Relaxed structures from a DFT study of an ordered monolayer of the aminosilane C6H17NSi (O-H* + R-SiMe2(NMe2) → O-SiMe2R* + HNMe2, R = ethyl) on α-quartz SiO2(0001) with 9.7 geminal silanols per nm²

They can include metastable forms, forms that only their symmetry keeps from distorting, and reference structures, such as a clean host or a free molecule. Many lattices were held, and may come from another functional. Learned potentials proposed many of the starting structures, and made any amorphous part.

A slab (8 C, 32 H, 36 O and 17 Si atoms), relaxed in rev-vdW-DF2 with the first 24 atoms held:
93
Lattice="-8.2789 -1.5933 0 5.5193 -6.3731 0 0 0 36" pbc="T T F"
H -2.756 -7.263 1.009
O -2.461 -6.338 1
H 0.924 -4.077 1.009
O 1.218 -3.152 1
H -3.676 -2.483 1.009
O -3.381 -1.558 1
H -0.725 -6.367 1.192
H -5.324 -4.774 1.192
H -1.645 -1.588 1.192
O 0.182 -6.099 1.441
O -4.417 -4.506 1.441
O -0.738 -1.32 1.441
Si 1.347 -6.998 2.098
Si -3.253 -5.405 2.098
Si 0.427 -2.218 2.098
O 2.318 -5.86 2.697
O -2.282 -4.266 2.697
O -6.881 -2.673 2.697
O -3.629 -6.429 3.291
O 0.051 -3.242 3.291
O -4.549 -1.649 3.291
Si 3.385 -5.634 3.89
Si -1.215 -4.04 3.89
Si -5.814 -2.447 3.89
O -0.739 -5.476 4.486
O -5.324 -3.861 4.526
O -1.599 -0.679 4.476
O 2.689 -4.794 5.111
O -1.886 -3.223 5.122
O -6.549 -1.63 5.095
Si -1.084 -6.501 5.704
Si -1.936 -1.707 5.692
Si 2.655 -3.296 5.759
O -3.453 -1.467 6.222
O -2.538 -6.246 6.374
O 1.203 -3.026 6.45
O 0.013 -6.303 6.887
O -4.503 -4.666 6.926
O -0.875 -1.487 6.907
Si 1.374 -6.99 7.42
Si -3.22 -5.405 7.598
Si 0.444 -2.143 7.601
O 2.377 -5.819 7.919
O -2.162 -4.35 8.24
O -6.859 -2.57 8.196
O -4.432 -1.603 8.683
O -3.644 -6.398 8.822
O 0.024 -3.07 8.877
Si 3.32 -5.661 9.24
Si -5.663 -2.468 9.315
Si -1.128 -4.06 9.466
O -5.047 -3.886 9.768
O -1.625 -0.696 9.816
O -0.244 -5.332 10.013
H -5.527 -4.718 10.016
H -2.191 -1.463 10.034
H -0.554 -6.255 10.215
H 1.462 -4.984 10.302
O 2.443 -4.804 10.355
O -6.156 -1.563 10.604
O -1.927 -3.363 10.713
H 0.17 -2.249 11.492
H -2.525 -6.142 11.636
H 4.626 -5.914 11.57
H -4.133 -5.005 12.04
C -2.817 -7.08 12.131
H 1.793 -2.723 12.053
Si -6.864 -1.831 12.118
H -4.689 -3.379 12.246
C 0.956 -2.036 12.232
H -3.012 -0.946 12.336
Si -2.287 -3.361 12.363
C -3.978 -4.107 12.65
H -0.091 -4.515 12.811
C -2.351 -1.581 12.948
H -1.362 -1.114 12.969
H -3.17 -6.841 13.143
H 0.56 -2.252 13.233
H 0.145 -6.646 13.32
C -1.014 -4.309 13.37
H -4.826 -1.916 13.533
C -5.726 -1.298 13.516
H -1.435 -5.264 13.708
H -2.74 -1.566 13.981
C -4.283 -4.407 14.125
H -5.324 -4.747 14.258
H -0.741 -3.739 14.273
H -3.63 -5.202 14.522
H -4.141 -3.529 14.777
C -6.405 -1.377 14.895
H -1.788 -7.122 14.961
H -6.709 -2.409 15.136
H -0.203 -7.418 15.695

A slab (8 C, 32 H, 36 O and 17 Si atoms), relaxed in rev-vdW-DF2 with the first 24 atoms held:
93
Lattice="-8.2789 -1.5933 0 5.5193 -6.3731 0 0 0 36" pbc="T T F"
H -2.756 -7.263 1.009
O -2.461 -6.338 1
H 0.924 -4.077 1.009
O 1.218 -3.152 1
H -3.676 -2.483 1.009
O -3.381 -1.558 1
H -0.725 -6.367 1.192
H -5.324 -4.774 1.192
H -1.645 -1.588 1.192
O 0.182 -6.099 1.441
O -4.417 -4.506 1.441
O -0.738 -1.32 1.441
Si 1.347 -6.998 2.098
Si -3.253 -5.405 2.098
Si 0.427 -2.218 2.098
O 2.318 -5.86 2.697
O -2.282 -4.266 2.697
O -6.881 -2.673 2.697
O -3.629 -6.429 3.291
O 0.051 -3.242 3.291
O -4.549 -1.649 3.291
Si 3.385 -5.634 3.89
Si -1.215 -4.04 3.89
Si -5.814 -2.447 3.89
O -0.746 -5.468 4.51
O -5.331 -3.88 4.493
O -1.589 -0.669 4.483
O 2.656 -4.817 5.101
O -1.893 -3.188 5.109
O -6.511 -1.642 5.115
Si -1.069 -6.513 5.72
Si 2.613 -3.312 5.715
Si -1.909 -1.68 5.721
O -2.567 -6.338 6.331
O -3.38 -1.361 6.331
O 1.16 -3.045 6.39
O 0.02 -6.302 6.911
O -4.563 -4.709 6.893
O -0.815 -1.449 6.911
Si 1.383 -6.926 7.527
Si -3.253 -5.437 7.505
Si 0.466 -2.184 7.594
O -2.195 -4.301 7.968
O 2.3 -5.735 8.156
O -6.757 -2.717 8.244
O -4.421 -1.607 8.739
O -3.642 -6.336 8.814
O 0.014 -3.138 8.829
Si -1.219 -4.103 9.263
Si 3.386 -5.637 9.376
Si -5.62 -2.483 9.389
O -0.489 -5.448 9.774
O -1.504 -0.682 9.834
O -4.868 -3.819 9.976
H -1.986 -1.524 10.019
H -0.888 -6.281 10.109
H -5.293 -4.679 10.223
H -3.101 -3.542 10.344
O -2.134 -3.32 10.406
O -6.219 -1.616 10.642
O 2.739 -4.83 10.671
H -0.291 -1.867 11.333
H -3.219 -6.755 11.692
H 1.241 -2.662 11.714
H 0.026 -4.329 12.042
C 0.521 -1.91 12.065
H 0.145 -6.05 12.243
Si -6.862 -1.886 12.176
H -3.066 -1.284 12.204
Si 2.376 -5.155 12.303
H -1.882 -5.831 12.389
C -2.431 -6.78 12.457
C 0.535 -5.101 12.629
H -1.491 -0.635 12.687
C -2.569 -0.495 12.79
H -4.279 -4.897 12.867
H 0.112 -2.255 13.025
H -4.853 -2.812 13.299
H -2.905 -6.825 13.446
C 3.18 -3.833 13.372
C -5.571 -2.012 13.539
H -4.982 -1.093 13.592
H 2.43 -3.097 13.683
H -2.827 -0.659 13.851
C 0.203 -4.937 14.121
H -0.876 -5.066 14.312
H 3.589 -4.282 14.292
H 0.477 -3.935 14.486
H 0.734 -5.662 14.762
H -6.849 -3.163 14.931
C -6.218 -2.26 14.914
H -6.858 -1.414 15.213
H -5.455 -2.385 15.699

A slab (8 C, 32 H, 36 O and 17 Si atoms), relaxed in rev-vdW-DF2 with the first 24 atoms held:
93
Lattice="-8.2789 -1.5933 0 5.5193 -6.3731 0 0 0 36" pbc="T T F"
H -2.756 -7.263 1.009
O -2.461 -6.338 1
H 0.924 -4.077 1.009
O 1.218 -3.152 1
H -3.676 -2.483 1.009
O -3.381 -1.558 1
H -0.725 -6.367 1.192
H -5.324 -4.774 1.192
H -1.645 -1.588 1.192
O 0.182 -6.099 1.441
O -4.417 -4.506 1.441
O -0.738 -1.32 1.441
Si 1.347 -6.998 2.098
Si -3.253 -5.405 2.098
Si 0.427 -2.218 2.098
O 2.318 -5.86 2.697
O -2.282 -4.266 2.697
O -6.881 -2.673 2.697
O -3.629 -6.429 3.291
O 0.051 -3.242 3.291
O -4.549 -1.649 3.291
Si 3.385 -5.634 3.89
Si -1.215 -4.04 3.89
Si -5.814 -2.447 3.89
O -0.736 -5.475 4.486
O -5.287 -3.856 4.503
O -1.646 -0.687 4.496
O 2.707 -4.785 5.111
O -1.907 -3.231 5.116
O -6.548 -1.63 5.096
Si -1.077 -6.499 5.707
Si 2.684 -3.282 5.739
Si -1.969 -1.724 5.711
O -3.467 -1.518 6.31
O -2.529 -6.233 6.381
O 1.216 -2.997 6.376
O 0.023 -6.296 6.885
O -4.492 -4.641 6.922
O -0.879 -1.514 6.899
Si 1.355 -6.993 7.477
Si -3.209 -5.38 7.599
Si 0.463 -2.151 7.551
O 2.375 -5.82 7.939
O -6.866 -2.561 8.148
O -2.146 -4.328 8.25
O -3.651 -6.352 8.827
O 0.138 -3.151 8.798
O -4.521 -1.536 8.782
Si 3.356 -5.682 9.239
Si -5.762 -2.438 9.349
Si -1.042 -4.076 9.424
O -1.511 -0.716 9.695
O -5.114 -3.842 9.825
O -0.245 -5.394 9.995
H -5.594 -4.683 10.021
H -1.98 -1.488 10.074
H -0.646 -6.271 10.23
H 1.509 -5.098 10.361
O 2.482 -4.892 10.406
O -6.405 -1.604 10.627
O -1.706 -3.277 10.688
H -4.05 -5.004 11.574
H -4.028 -1.924 11.814
H -2.606 -5.915 11.863
H -0.735 -1.356 11.949
H 4.544 -5.983 11.993
H 1.447 -2.854 12.056
Si -6.838 -1.978 12.228
C -3.227 -5.115 12.291
Si -2.237 -3.537 12.266
C -0.402 -0.431 12.428
H -5.227 -3.85 12.497
C -3.311 -2.066 12.635
C -6.291 -3.701 12.658
H -2.744 -1.133 12.751
H 0.44 -6.766 13.043
H 0.007 -4.231 13.207
H -1.176 -6.144 13.257
C -0.571 -7.05 13.365
C -0.866 -3.655 13.547
H -0.637 -0.491 13.504
H 3.668 -4.586 13.628
H -3.876 -2.231 13.564
C -3.747 -5.498 13.69
H 1.766 -2.314 13.717
H -0.52 -2.669 13.879
H -2.974 -5.995 14.293
H -4.079 -4.618 14.264
H -1.279 -4.172 14.431
C -0.568 -7.468 14.845
H -5.414 -1.946 15.035
H -7.091 -1.399 15.188
H -0.239 -6.639 15.494

A slab (12 H, 36 O and 15 Si atoms), relaxed in rev-vdW-DF2 with the first 24 atoms held:
63
Lattice="-8.2789 -1.5933 0 5.5193 -6.3731 0 0 0 36" pbc="T T F"
H -2.756 -7.263 1.009
O -2.461 -6.338 1
H 0.924 -4.077 1.009
O 1.218 -3.152 1
H -3.676 -2.483 1.009
O -3.381 -1.558 1
H -0.725 -6.367 1.192
H -5.324 -4.774 1.192
H -1.645 -1.588 1.192
O 0.182 -6.099 1.441
O -4.417 -4.506 1.441
O -0.738 -1.32 1.441
Si 1.347 -6.998 2.098
Si -3.253 -5.405 2.098
Si 0.427 -2.218 2.098
O 2.318 -5.86 2.697
O -2.282 -4.266 2.697
O -6.881 -2.673 2.697
O -3.629 -6.429 3.291
O 0.051 -3.242 3.291
O -4.549 -1.649 3.291
Si 3.385 -5.634 3.89
Si -1.215 -4.04 3.89
Si -5.814 -2.447 3.89
O -0.736 -5.471 4.49
O -5.336 -3.879 4.49
O -1.655 -0.692 4.489
O 2.703 -4.811 5.12
O -1.897 -3.217 5.12
O -6.496 -1.624 5.12
Si -1.014 -6.492 5.729
Si 2.665 -3.305 5.729
Si -1.933 -1.711 5.728
O -2.476 -6.284 6.415
O 1.203 -3.099 6.415
O -3.395 -1.504 6.413
O 0.126 -6.235 6.866
O -4.473 -4.641 6.865
O -0.793 -1.454 6.864
Si 1.432 -6.923 7.539
Si -3.169 -5.329 7.54
Si 0.511 -2.143 7.539
O 2.515 -5.823 8.044
O -2.085 -4.23 8.046
O -6.683 -2.638 8.044
O -3.614 -6.143 8.88
O 0.065 -2.956 8.88
O -4.53 -1.366 8.878
Si 3.406 -5.465 9.368
Si -1.191 -3.872 9.369
Si -5.791 -2.277 9.367
O -0.441 -5.121 10.102
O -5.048 -3.525 10.11
O -1.363 -0.341 10.102
H -0.846 -6.012 10.284
H -5.455 -4.414 10.291
H -1.769 -1.228 10.29
H 1.495 -4.76 10.374
O 2.463 -4.556 10.372
H -3.101 -3.167 10.381
O -2.133 -2.964 10.376
H -7.7 -1.564 10.373
O -6.732 -1.359 10.366

A slab (8 C, 36 H, 48 O and 22 Si atoms), relaxed in rev-vdW-DF2 with the first 32 atoms held:
114
Lattice="1.8398 -9.5597 0 8.2789 1.5933 0 0 0 36" pbc="T T F"
H 1.844 -8.857 1.009
O 2.138 -7.931 1
H 5.523 -5.67 1.009
O 5.818 -4.745 1
H 0.924 -4.077 1.009
O 1.219 -3.152 1
H 4.603 -0.89 1.009
O 4.898 0.035 1
H 3.874 -7.961 1.192
H 7.554 -4.774 1.192
H 2.955 -3.181 1.192
H 6.634 0.006 1.192
O 4.781 -7.693 1.441
O 8.461 -4.506 1.441
O 3.861 -2.913 1.441
O 7.541 0.274 1.441
Si 5.946 -8.591 2.098
Si 1.347 -6.998 2.098
Si 5.026 -3.811 2.098
Si 0.427 -2.218 2.098
O 6.917 -7.453 2.697
O 2.318 -5.86 2.697
O 5.997 -2.673 2.697
O 1.398 -1.08 2.697
O 9.25 -6.429 3.291
O 4.65 -4.835 3.291
O 8.33 -1.649 3.291
O 3.73 -0.056 3.291
Si 7.984 -7.227 3.89
Si 3.385 -5.634 3.89
Si 7.064 -2.447 3.89
Si 2.465 -0.854 3.89
O 3.877 -7.058 4.496
O 7.537 -3.878 4.501
O 2.956 -2.277 4.505
O 6.644 0.902 4.468
O 7.282 -6.424 5.112
O 2.677 -4.802 5.105
O 6.39 -1.606 5.124
O 1.777 -0.036 5.115
Si 3.556 -8.09 5.715
Si 7.216 -4.92 5.713
Si 2.653 -3.303 5.737
Si 6.351 -0.092 5.724
O 2.058 -7.887 6.315
O 5.727 -4.736 6.334
O 1.205 -3.035 6.431
O 4.899 0.183 6.407
O 4.645 -7.862 6.905
O 8.314 -4.705 6.897
O 3.781 -3.097 6.896
O 7.481 0.188 6.866
Si 1.365 -7.007 7.497
Si 5.071 -3.848 7.533
Si 5.99 -8.492 7.561
Si 0.494 -2.095 7.564
O 2.416 -5.875 7.994
O 6.19 -2.786 8.039
O 6.947 -7.307 8.134
O 1.543 -1 8.156
O 9.282 -6.324 8.799
O 4.658 -4.768 8.818
O 3.793 0.134 8.847
O 8.287 -1.363 8.854
Si 3.358 -5.623 9.303
Si 7.096 -2.36 9.326
Si 7.971 -7.106 9.397
Si 2.617 -0.853 9.384
O 3.425 -2.218 9.798
O 3.951 -6.954 10.022
O 7.957 -3.565 10.019
H 7.607 -4.492 10.13
H 2.973 -3.071 10.064
H 6.238 0.212 10.142
O 6.669 1.1 10.092
H 3.453 -7.769 10.23
H 1.494 -4.81 10.284
O 2.477 -4.664 10.334
H 5.126 -1.831 10.253
O 6.083 -1.58 10.371
O 7.289 -6.096 10.504
O 1.902 -0.223 10.711
H 0.792 -2.99 11.818
H 7.848 -0.125 11.765
H 5.482 -4.069 11.89
H 4.563 -5.582 12.133
Si 7.036 -5.98 12.179
H 6.119 -8.224 12.315
Si 1.757 -0.782 12.307
H 9.419 -5.213 12.391
C 5.455 -5.02 12.448
C 0.42 -2.096 12.353
H 3.527 -2.529 12.538
H 7.852 -8.265 12.634
H 4.259 -0.91 12.648
H 8.276 -3.903 12.748
C 6.925 -7.716 12.876
C 8.462 -4.98 12.883
C 3.377 -1.509 12.923
H 3.686 -7.953 13.043
H 2.04 -8.618 13.186
C 3.107 -8.848 13.322
H 5.346 -4.765 13.516
H 7.426 -1.649 13.721
C 8.233 -0.898 13.764
H 8.587 -5.167 13.963
H 3.348 -1.571 14.024
H 7.837 -0.029 14.317
H 3.272 -9.035 14.396
C 6.647 -7.771 14.386
H 0.772 -2.921 14.365
H 5.72 -7.24 14.654
H 4.704 0.749 14.738
H 7.467 -7.313 14.963

A slab (8 C, 36 H, 48 O and 22 Si atoms), relaxed in rev-vdW-DF2 with the first 32 atoms held:
114
Lattice="-1.8398 9.5597 0 -9.1988 3.1866 0 0 0 36" pbc="T T F"
H -4.596 2.296 1.009
O -4.301 3.221 1
H -9.195 3.89 1.009
O -8.9 4.815 1
H -5.516 7.076 1.009
O -5.221 8.001 1
H -10.115 8.669 1.009
O -9.82 9.595 1
H -2.565 3.192 1.192
H -7.164 4.786 1.192
H -3.485 7.972 1.192
H -8.084 9.565 1.192
O -1.658 3.46 1.441
O -6.257 5.053 1.441
O -2.578 8.24 1.441
O -7.177 9.833 1.441
Si -0.493 2.562 2.098
Si -5.092 4.155 2.098
Si -1.413 7.341 2.098
Si -6.012 8.935 2.098
O -4.122 5.293 2.697
O -8.721 6.887 2.697
O -5.041 10.073 2.697
O -9.641 11.666 2.697
O -0.869 1.538 3.291
O -5.468 3.131 3.291
O -1.789 6.317 3.291
O -6.388 7.911 3.291
Si -2.135 0.739 3.89
Si -6.734 2.333 3.89
Si -3.054 5.519 3.89
Si -7.654 7.112 3.89
O -2.544 4.102 4.505
O -7.181 5.679 4.481
O -3.506 8.868 4.489
O -8.082 10.464 4.501
O -2.84 1.578 5.107
O -7.393 3.16 5.124
O -3.733 6.342 5.124
O -8.374 7.921 5.102
Si -2.844 3.079 5.739
Si -7.442 4.666 5.728
Si -3.795 7.85 5.726
Si -8.428 9.423 5.708
O -9.915 9.662 6.323
O -4.274 3.4 6.445
O -8.911 4.816 6.411
O -5.276 8.03 6.376
O -1.715 3.244 6.904
O -6.308 4.991 6.852
O -2.668 8.147 6.869
O -7.346 9.582 6.915
Si -6.015 8.899 7.539
Si -10.524 10.645 7.477
Si -4.998 4.347 7.561
Si -9.635 5.696 7.575
O -9.369 11.704 7.911
O -5 10.062 8.037
O -8.569 6.769 8.139
O -4 5.496 8.159
O -0.891 1.568 8.844
O -1.741 6.657 8.829
O -5.463 3.496 8.859
O -6.385 7.996 8.855
Si -6.716 2.544 9.288
Si -2.276 0.847 9.359
Si -2.933 5.695 9.385
Si -7.748 7.306 9.441
H -8.516 3.769 9.838
O -2.12 4.354 9.848
H -2.578 3.492 10.087
H -9.644 8.231 10.128
O -7.765 10.914 10.077
H -3.939 8.208 10.215
O -8.681 8.468 10.157
H -8.185 10.012 10.197
H -4.108 1.788 10.279
O -3.125 1.943 10.259
O -7.782 3.284 10.27
O -3.65 9.146 10.254
O -7.412 6.163 10.525
O -3.622 6.409 10.689
H -0.372 0.973 11.744
H -1.051 2.603 11.822
H -9.785 9.892 11.908
H -10.571 11.487 11.877
H -5.625 4.708 12.118
Si -7.8 5.853 12.144
C -9.517 5.111 12.293
Si -3.055 6.505 12.306
C -10.575 10.503 12.368
H -6.883 3.631 12.75
H -3.699 4.109 12.671
H -1.957 4.346 12.678
H -7.071 8.204 12.71
H -4.457 8.515 12.685
C -6.503 4.663 12.779
C -2.905 4.777 13.042
H -8.806 7.973 12.989
C -7.82 7.49 13.081
C -4.272 7.576 13.231
H -5.232 7.075 13.403
H -10.297 10.647 13.427
H -1.741 1.278 13.833
C -0.715 1.675 13.759
H -6.178 4.888 13.807
H -9.244 4.126 14.234
H -7.626 7.329 14.154
H -3.85 7.842 14.214
H -0.675 2.596 14.362
C -2.909 4.797 14.581
H -2.773 3.786 14.996
H -3.858 5.192 14.978
H -2.098 5.427 14.982

A slab (8 C, 36 H, 48 O and 22 Si atoms), relaxed in rev-vdW-DF2 with the first 32 atoms held:
114
Lattice="1.8398 -9.5597 0 8.2789 1.5933 0 0 0 36" pbc="T T F"
H 1.844 -8.857 1.009
O 2.138 -7.931 1
H 5.523 -5.67 1.009
O 5.818 -4.745 1
H 0.924 -4.077 1.009
O 1.219 -3.152 1
H 4.603 -0.89 1.009
O 4.898 0.035 1
H 3.874 -7.961 1.192
H 7.554 -4.774 1.192
H 2.955 -3.181 1.192
H 6.634 0.006 1.192
O 4.781 -7.693 1.441
O 8.461 -4.506 1.441
O 3.861 -2.913 1.441
O 7.541 0.274 1.441
Si 5.946 -8.591 2.098
Si 1.347 -6.998 2.098
Si 5.026 -3.811 2.098
Si 0.427 -2.218 2.098
O 6.917 -7.453 2.697
O 2.318 -5.86 2.697
O 5.997 -2.673 2.697
O 1.398 -1.08 2.697
O 9.25 -6.429 3.291
O 4.65 -4.835 3.291
O 8.33 -1.649 3.291
O 3.73 -0.056 3.291
Si 7.984 -7.227 3.89
Si 3.385 -5.634 3.89
Si 7.064 -2.447 3.89
Si 2.465 -0.854 3.89
O 3.877 -7.056 4.503
O 7.535 -3.878 4.503
O 2.955 -2.278 4.504
O 6.647 0.901 4.46
O 7.279 -6.427 5.112
O 2.678 -4.804 5.104
O 6.386 -1.603 5.122
O 1.783 -0.033 5.117
Si 3.564 -8.089 5.725
Si 7.21 -4.922 5.712
Si 2.649 -3.306 5.733
Si 6.353 -0.087 5.719
O 2.065 -7.892 6.329
O 5.72 -4.732 6.33
O 1.191 -3.057 6.413
O 4.912 0.209 6.413
O 4.656 -7.858 6.913
O 8.303 -4.719 6.9
O 3.772 -3.095 6.897
O 7.49 0.194 6.855
Si 1.358 -7.011 7.502
Si 5.065 -3.845 7.531
Si 0.498 -2.103 7.543
Si 5.999 -8.485 7.579
O 2.393 -5.858 7.985
O 6.184 -2.784 8.039
O 1.573 -1.024 8.11
O 6.941 -7.307 8.193
O 9.282 -6.325 8.811
O 4.651 -4.769 8.811
O 8.283 -1.35 8.844
O 3.806 0.109 8.842
Si 3.35 -5.63 9.288
Si 7.1 -2.355 9.318
Si 7.978 -7.094 9.446
Si 2.617 -0.871 9.36
O 3.417 -2.224 9.825
O 3.942 -6.986 9.957
O 7.975 -3.555 10
H 7.629 -4.479 10.146
H 2.97 -3.081 10.085
H 3.436 -7.798 10.165
H 6.273 0.217 10.176
O 6.664 1.125 10.174
H 1.495 -4.82 10.283
O 2.481 -4.686 10.343
H 5.14 -1.823 10.268
O 6.098 -1.574 10.372
O 7.333 -6.064 10.56
O 1.846 -0.22 10.642
H 5.276 -4.227 11.815
H 4.59 -5.849 11.937
H 0.797 -2.95 11.926
H 7.753 -0.169 12.059
Si 7.023 -5.909 12.226
Si 1.719 -0.673 12.268
C 5.313 -5.163 12.404
H 9.299 -4.864 12.527
C 0.46 -2.042 12.454
H 4.234 -0.765 12.522
H 2.119 -8.3 12.575
H 6.389 -8.274 12.551
H 3.495 -2.375 12.648
H 7.997 -3.68 12.776
H 8.112 -8.045 12.926
H 3.793 -7.873 12.92
C 3.364 -1.314 12.912
C 7.113 -7.594 13.024
C 8.292 -4.728 12.951
C 3.023 -8.645 13.109
H 8.626 -0.72 13.518
C 4.907 -4.882 13.861
H 3.882 -4.482 13.918
H 8.367 -4.881 14.041
H 3.394 -1.241 14.013
H 6.868 -7.527 14.097
H 5.574 -4.147 14.34
H 4.93 -5.799 14.473
C 2.737 -8.753 14.613
H 1.945 -9.489 14.824
H 2.409 -7.789 15.034
H 3.632 -9.066 15.174

A slab (16 H, 48 O and 20 Si atoms), relaxed in rev-vdW-DF2 with the first 32 atoms held:
84
Lattice="1.8398 -9.5597 0 8.2789 1.5933 0 0 0 36" pbc="T T F"
H 1.844 -8.857 1.009
O 2.138 -7.931 1
H 5.523 -5.67 1.009
O 5.818 -4.745 1
H 0.924 -4.077 1.009
O 1.219 -3.152 1
H 4.603 -0.89 1.009
O 4.898 0.035 1
H 3.874 -7.961 1.192
H 7.554 -4.774 1.192
H 2.955 -3.181 1.192
H 6.634 0.006 1.192
O 4.781 -7.693 1.441
O 8.461 -4.506 1.441
O 3.861 -2.913 1.441
O 7.541 0.274 1.441
Si 5.946 -8.591 2.098
Si 1.347 -6.998 2.098
Si 5.026 -3.811 2.098
Si 0.427 -2.218 2.098
O 6.917 -7.453 2.697
O 2.318 -5.86 2.697
O 5.997 -2.673 2.697
O 1.398 -1.08 2.697
O 9.25 -6.429 3.291
O 4.65 -4.835 3.291
O 8.33 -1.649 3.291
O 3.73 -0.056 3.291
Si 7.984 -7.227 3.89
Si 3.385 -5.634 3.89
Si 7.064 -2.447 3.89
Si 2.465 -0.854 3.89
O 3.864 -7.065 4.489
O 7.542 -3.879 4.49
O 2.943 -2.285 4.49
O 6.622 0.902 4.491
O 7.303 -6.404 5.121
O 2.704 -4.811 5.12
O 6.384 -1.625 5.121
O 1.784 -0.031 5.121
Si 3.587 -8.084 5.728
Si 7.265 -4.898 5.729
Si 2.666 -3.305 5.729
Si 6.346 -0.119 5.73
O 2.126 -7.877 6.415
O 5.804 -4.693 6.418
O 1.204 -3.101 6.416
O 4.884 0.083 6.418
O 4.728 -7.827 6.863
O 8.406 -4.641 6.864
O 3.806 -3.048 6.865
O 7.488 0.139 6.864
Si 6.031 -8.517 7.54
Si 1.432 -6.921 7.539
Si 5.11 -3.736 7.541
Si 0.512 -2.144 7.54
O 7.116 -7.419 8.044
O 2.513 -5.821 8.045
O 6.192 -2.635 8.046
O 1.597 -1.046 8.045
O 9.266 -6.144 8.878
O 4.665 -4.551 8.881
O 8.344 -1.363 8.88
O 3.745 0.23 8.88
Si 8.008 -7.059 9.367
Si 3.406 -5.464 9.369
Si 7.086 -2.279 9.369
Si 2.486 -0.684 9.37
O 4.149 -6.713 10.108
O 7.834 -3.528 10.103
O 3.233 -1.931 10.111
O 6.918 1.253 10.104
H 3.744 -7.604 10.286
H 7.427 -4.417 10.287
H 2.827 -2.821 10.29
H 6.511 0.365 10.29
H 6.099 -6.352 10.378
O 7.067 -6.147 10.371
H 1.496 -4.754 10.377
O 2.464 -4.55 10.372
H 5.178 -1.569 10.381
O 6.146 -1.367 10.375
H 0.575 0.026 10.374
O 1.543 0.231 10.368

A slab (8 C, 40 H, 60 O and 27 Si atoms), relaxed in rev-vdW-DF2 with the first 40 atoms held:
135
Lattice="6.4392 -11.153 0 8.2789 1.5933 0 0 0 36" pbc="T T F"
H 6.443 -10.45 1.009
O 6.738 -9.525 1
H 10.122 -7.263 1.009
O 10.417 -6.338 1
H 5.523 -5.67 1.009
O 5.818 -4.745 1
H 9.203 -2.483 1.009
O 9.497 -1.558 1
H 4.603 -0.89 1.009
O 4.898 0.035 1
H 8.474 -9.554 1.192
H 12.153 -6.367 1.192
H 7.554 -4.774 1.192
H 2.955 -3.181 1.192
H 6.634 0.006 1.192
O 9.381 -9.286 1.441
O 4.781 -7.693 1.441
O 8.461 -4.506 1.441
O 3.861 -2.913 1.441
O 7.541 0.274 1.441
Si 10.546 -10.185 2.098
Si 5.946 -8.591 2.098
Si 9.626 -5.405 2.098
Si 5.026 -3.812 2.098
Si 8.706 -0.625 2.098
O 11.517 -9.046 2.697
O 6.917 -7.453 2.697
O 10.597 -4.266 2.697
O 5.997 -2.673 2.697
O 1.398 -1.08 2.697
O 5.57 -9.615 3.291
O 9.25 -6.429 3.291
O 4.65 -4.835 3.291
O 8.33 -1.649 3.291
O 3.73 -0.056 3.291
Si 12.584 -8.82 3.89
Si 7.984 -7.227 3.89
Si 3.385 -5.634 3.89
Si 7.064 -2.447 3.89
Si 2.465 -0.854 3.89
O 8.477 -8.657 4.481
O 12.132 -5.477 4.483
O 7.565 -3.866 4.505
O 2.948 -2.288 4.486
O 6.633 0.914 4.509
O 11.87 -7.997 5.11
O 7.306 -6.404 5.115
O 10.971 -3.231 5.116
O 6.36 -1.61 5.107
O 1.8 -0.03 5.127
Si 8.192 -9.672 5.722
Si 11.825 -6.491 5.721
Si 7.257 -4.901 5.726
Si 2.636 -3.317 5.71
Si 6.338 -0.112 5.742
O 5.759 -4.696 6.328
O 9.434 -1.529 6.346
O 6.709 -9.468 6.365
O 10.377 -6.24 6.422
O 4.895 0.154 6.45
O 9.311 -9.397 6.877
O 4.68 -7.847 6.863
O 8.349 -4.665 6.917
O 3.742 -3.091 6.884
O 7.476 0.11 6.887
Si 6.01 -8.521 7.491
Si 5.072 -3.79 7.493
Si 8.773 -0.622 7.529
Si 10.614 -10.065 7.582
Si 9.659 -5.354 7.593
O 7.053 -7.374 7.966
O 6.133 -2.67 7.989
O 1.605 -1.145 8.038
O 11.654 -8.951 8.161
O 10.693 -4.237 8.174
O 5.62 -9.359 8.834
O 4.69 -4.686 8.8
O 8.36 -1.521 8.824
O 9.239 -6.251 8.888
O 3.715 0.218 8.878
Si 7.952 -7.155 9.321
Si 7.058 -2.379 9.307
Si 2.508 -0.766 9.343
Si 12.727 -8.76 9.384
Si 3.435 -5.531 9.407
O 7.11 1.054 9.831
O 8.577 -8.488 9.973
O 3.355 -1.993 10.021
O 4.157 -6.832 10.103
O 7.63 -3.66 10.096
H 6.662 0.186 10.065
H 8.138 -9.347 10.178
H 7.246 -4.574 10.172
H 2.985 -2.896 10.201
H 12.04 -6.127 10.261
H 5.189 -1.551 10.271
O 6.165 -1.374 10.284
H 0.552 -0.214 10.294
H 6.058 -6.493 10.36
O 7.019 -6.261 10.363
O 1.516 0.009 10.411
O 2.705 -4.598 10.536
O 12.004 -8.063 10.677
H 5.207 -3.58 11.741
H 6.184 -8.543 11.814
H 10.056 -5.524 11.908
H 8.611 -1.609 11.933
Si 10.581 -3.104 12.187
Si 11.868 -8.405 12.341
H 8.589 -4.589 12.255
H 5.805 0.258 12.322
H 9.61 -9.435 12.391
H 1.777 -2.248 12.37
H 9.466 -7.669 12.456
C 9.653 -4.695 12.511
C 9.525 -1.603 12.548
H 7.342 1.119 12.583
C 10.063 -8.521 12.807
C 4.86 -3.487 12.781
C 6.264 1.135 12.805
C 5.98 -8.526 12.897
H 12.271 -6.04 12.86
H 4.371 -2.504 12.877
H 4.442 -5.602 13.018
C 12.749 -6.979 13.187
C 3.916 -4.64 13.153
H 6.503 -9.39 13.338
H 6.452 -7.614 13.297
H 5.76 -3.473 13.418
H 9.734 -4.985 13.572
H 9.21 -1.618 13.605
H 9.98 -8.572 13.907
H 6.144 1.008 13.896
H 3.653 -4.594 14.227
H 12.566 -7.042 14.276
